Relaxed structures: Im-3m W(110) on Cmcm ZrSi2(010)

10 cells of W(110) on 5 of ZrSi2(010), with [1-1-3] along [101]; the film is strained by −0.7% and −3.7% in the plane and +1.9% along its normal. The learned potential PET-MAD placed the film on the substrate, for up to three pairs of terminations. DFT then relaxed up to 6 Å on each side of the interface, with the rest of the substrate held and the rest of the film rigid, and the same atoms of each slab alone.

The strained slab of Im-3m W(110) alone (W60), relaxed in r2SCAN+rVV10:
60
Lattice="3.6636 3.682 0 -10.9909 7.3641 0 0 0 25.6" pbc="T T F"
W -1.924 1.736 7.169
W 1.007 2.84 7.169
W -4.122 3.208 7.169
W -1.192 4.313 7.169
W -6.321 4.681 7.169
W -3.39 5.786 7.169
W -8.519 6.154 7.169
W -5.588 7.258 7.169
W -10.717 7.627 7.169
W -7.786 8.731 7.169
W -0.461 2.287 9.38
W 2.47 3.392 9.38
W -2.659 3.76 9.38
W 0.272 4.864 9.38
W -4.857 5.232 9.38
W -1.926 6.337 9.38
W -7.056 6.705 9.38
W -4.125 7.81 9.38
W -9.254 8.178 9.38
W -6.323 9.283 9.38
W -1.927 1.735 11.667
W 1.004 2.839 11.667
W -4.125 3.207 11.667
W -1.195 4.312 11.667
W -6.324 4.68 11.667
W -3.393 5.785 11.667
W -8.522 6.153 11.667
W -5.591 7.258 11.667
W -10.72 7.626 11.667
W -7.789 8.73 11.667
W -0.463 2.287 13.938
W 2.468 3.392 13.938
W -2.661 3.76 13.938
W 0.27 4.865 13.938
W -4.859 5.233 13.938
W -1.928 6.337 13.938
W -7.057 6.706 13.938
W -4.126 7.81 13.938
W -9.255 8.178 13.938
W -6.324 9.283 13.938
W -1.924 1.735 16.203
W 1.007 2.84 16.203
W -4.122 3.208 16.203
W -1.191 4.312 16.203
W -6.32 4.681 16.203
W -3.389 5.785 16.203
W -8.518 6.153 16.203
W -5.588 7.258 16.203
W -10.717 7.626 16.203
W -7.786 8.731 16.203
W -0.453 2.287 18.397
W 2.478 3.391 18.397
W -2.651 3.76 18.397
W 0.28 4.864 18.397
W -4.849 5.232 18.397
W -1.918 6.337 18.397
W -7.047 6.705 18.397
W -4.116 7.81 18.397
W -9.246 8.178 18.397
W -6.315 9.283 18.397

The interface (Si40W60Zr20), relaxed in r2SCAN+rVV10:
120
Lattice="3.6636 3.682 0 -10.9909 7.3641 0 0 0 40.32" pbc="T T F"
Si -0.919 1.839 6.979
Si -4.582 5.521 6.979
Si -0.919 5.521 6.979
Si -8.246 9.203 6.979
Si -4.582 9.203 6.979
Zr -2.751 3.681 7.568
Zr 0.913 3.681 7.568
Zr -10.078 7.363 7.568
Zr -6.414 7.363 7.568
Zr -2.751 7.363 7.568
Si -2.748 1.842 9.682
Si 0.916 1.842 9.682
Si -4.581 3.683 9.685
Si -0.918 3.683 9.685
Si 2.746 3.683 9.685
Si -6.412 5.524 9.682
Si -2.748 5.524 9.682
Si -8.245 7.365 9.685
Si -4.581 7.365 9.685
Si -6.412 9.206 9.682
Zr -0.916 1.841 11.833
Zr -8.243 5.523 11.833
Zr -4.58 5.523 11.833
Zr -0.916 5.523 11.833
Zr -8.243 9.205 11.833
Si -2.748 3.682 12.628
Si 0.916 3.682 12.628
Si -10.075 7.364 12.628
Si -6.411 7.364 12.628
Si -2.748 7.364 12.628
Si -4.58 3.682 14.169
Si -0.916 3.682 14.169
Si 2.748 3.682 14.169
Si -8.243 7.364 14.169
Si -4.58 7.364 14.169
Zr -2.748 1.841 14.964
Zr 0.916 1.841 14.964
Zr -6.411 5.523 14.964
Zr -2.748 5.523 14.964
Zr -6.411 9.205 14.964
Si -0.869 1.925 17.125
Si -2.729 3.703 17.116
Si 0.991 3.729 17.117
Si -4.599 5.475 17.097
Si -0.897 5.574 17.096
Si -6.487 7.318 17.118
Si -2.768 7.345 17.117
Si -10.076 7.365 17.088
Si -4.628 9.123 17.126
Si -8.244 9.206 17.163
Zr -0.841 3.839 19.213
Zr -4.654 7.209 19.216
Zr -4.581 3.685 19.291
Zr 2.947 3.875 19.288
Zr -8.447 7.175 19.288
Si -2.744 5.524 20.036
Si 1.039 2.183 20.053
Si -6.537 8.866 20.055
Si -2.551 2.007 20.189
Si -6.613 5.362 20.19
W -0.926 2.659 22.083
W 1.902 3.8 22.099
W -3.1 4.149 22.099
W -0.322 5.289 22.135
W -5.188 5.766 22.14
W -2.41 6.906 22.099
W -7.411 7.253 22.1
W -4.582 8.395 22.083
W -9.695 8.589 22.248
W -6.806 9.828 22.248
W -0.213 0.741 24.434
W -2.406 2.19 24.375
W 0.519 3.306 24.412
W -4.587 3.686 24.391
W -1.669 4.775 24.39
W -6.767 5.182 24.377
W -3.84 6.279 24.391
W -8.96 6.63 24.434
W -6.029 7.748 24.413
W -8.25 9.209 24.451
W 1.274 1.291 26.697
W -0.927 2.766 26.685
W 1.999 3.872 26.693
W -3.121 4.234 26.674
W -0.199 5.345 26.679
W -5.311 5.71 26.679
W -2.389 6.82 26.674
W -7.509 7.182 26.693
W -4.583 8.288 26.685
W -6.784 9.764 26.698
W -0.19 0.741 28.959
W -2.388 2.213 28.959
W 0.543 3.318 28.959
W -4.586 3.686 28.959
W -1.655 4.791 28.959
W -6.784 5.159 28.959
W -3.854 6.264 28.959
W -8.983 6.632 28.959
W -6.052 7.737 28.959
W -8.25 9.209 28.959
W 1.28 1.293 31.224
W -0.918 2.766 31.224
W 2.012 3.87 31.224
W -3.117 4.239 31.224
W -0.186 5.343 31.224
W -5.315 5.711 31.224
W -2.384 6.816 31.224
W -7.513 7.184 31.224
W -4.582 8.289 31.224
W -6.78 9.762 31.224
W -0.18 0.74 33.418
W -2.378 2.213 33.418
W 0.553 3.318 33.418
W -4.576 3.686 33.418
W -1.646 4.79 33.418
W -6.775 5.159 33.418
W -3.844 6.263 33.418
W -8.973 6.631 33.418
W -6.042 7.736 33.418
W -8.24 9.209 33.418

The interface (Si40W60Zr20), relaxed in r2SCAN+rVV10:
120
Lattice="3.6636 3.682 0 -10.9909 7.3641 0 0 0 40.32" pbc="T T F"
Si 0.911 1.836 6.97
Si -4.578 3.683 6.972
Si -0.914 3.683 6.972
Si 2.749 3.683 6.972
Si -6.416 5.518 6.97
Si -2.752 5.518 6.97
Si 0.911 5.518 6.97
Si -8.241 7.365 6.972
Si -4.578 7.365 6.972
Si -6.416 9.2 6.97
Zr -0.917 1.838 9.145
Zr -4.581 5.52 9.145
Zr -0.917 5.52 9.145
Zr -8.245 9.202 9.145
Zr -4.581 9.202 9.145
Si -2.749 3.68 9.887
Si 0.915 3.68 9.887
Si -10.076 7.362 9.887
Si -6.413 7.362 9.887
Si -2.749 7.362 9.887
Si -4.58 3.682 11.445
Si -0.916 3.682 11.445
Si 2.748 3.682 11.445
Si -8.243 7.364 11.445
Si -4.58 7.364 11.445
Zr -2.748 1.841 12.24
Zr 0.916 1.841 12.24
Zr -6.411 5.523 12.24
Zr -2.748 5.523 12.24
Zr -6.411 9.205 12.24
Si -0.916 1.841 14.378
Si -2.748 3.682 14.376
Si 0.916 3.682 14.376
Si -8.243 5.523 14.378
Si -4.58 5.523 14.378
Si -0.916 5.523 14.378
Si -10.075 7.364 14.376
Si -6.411 7.364 14.376
Si -2.748 7.364 14.376
Si -8.243 9.205 14.378
Zr 2.703 3.629 16.479
Zr -4.527 3.664 16.525
Zr -0.912 3.752 16.538
Zr -8.291 7.304 16.484
Zr -4.56 7.437 16.492
Si 0.874 1.748 17.441
Si -6.293 5.568 17.375
Si -6.546 9.16 17.39
Si -2.855 5.622 17.519
Si -2.507 1.821 17.63
Si -4.577 9.17 18.708
Si -0.883 5.625 18.797
Zr 0.525 3.448 19.497
Zr -10.11 7.204 19.54
Zr -6.524 7.415 19.535
Zr -2.696 3.798 19.564
Zr -2.412 7.675 19.591
Si -1.178 1.486 19.991
Si -8.488 9.16 20.241
Si -4.344 5.977 20.275
W -0.72 5.407 21.947
W -5.046 8.329 22.011
W 0.771 1.403 22.13
W -1.431 2.875 22.137
W 1.556 3.969 22.107
W -8.053 7.258 22.122
W -3.729 4.256 22.186
W -5.906 5.759 22.222
W -2.932 6.813 22.233
W -7.212 9.815 22.235
W -0.703 0.808 24.418
W -2.914 2.265 24.386
W 0.03 3.392 24.378
W -5.104 3.728 24.429
W -2.16 4.836 24.406
W -7.322 5.211 24.418
W -4.38 6.323 24.432
W -9.48 6.7 24.412
W -6.565 7.796 24.41
W -8.759 9.282 24.414
W 0.757 1.356 26.677
W -1.438 2.824 26.686
W 1.491 3.93 26.685
W -3.631 4.293 26.687
W -0.7 5.396 26.683
W -5.836 5.765 26.694
W -2.9 6.87 26.696
W -8.03 7.245 26.691
W -5.101 8.348 26.693
W -7.296 9.821 26.695
W -0.703 0.799 28.964
W -2.901 2.271 28.964
W 0.03 3.376 28.964
W -5.099 3.744 28.964
W -2.168 4.849 28.964
W -7.297 5.217 28.964
W -4.366 6.322 28.964
W -9.496 6.69 28.964
W -6.565 7.794 28.964
W -8.763 9.267 28.964
W 0.767 1.351 31.228
W -1.431 2.824 31.228
W 1.5 3.928 31.228
W -3.63 4.296 31.228
W -0.699 5.401 31.228
W -5.828 5.769 31.228
W -2.897 6.874 31.228
W -8.026 7.242 31.228
W -5.095 8.347 31.228
W -7.293 9.82 31.228
W -0.693 0.798 33.423
W -2.891 2.271 33.423
W 0.04 3.375 33.423
W -5.089 3.744 33.423
W -2.158 4.848 33.423
W -7.288 5.216 33.423
W -4.357 6.321 33.423
W -9.486 6.689 33.423
W -6.555 7.794 33.423
W -8.753 9.267 33.423
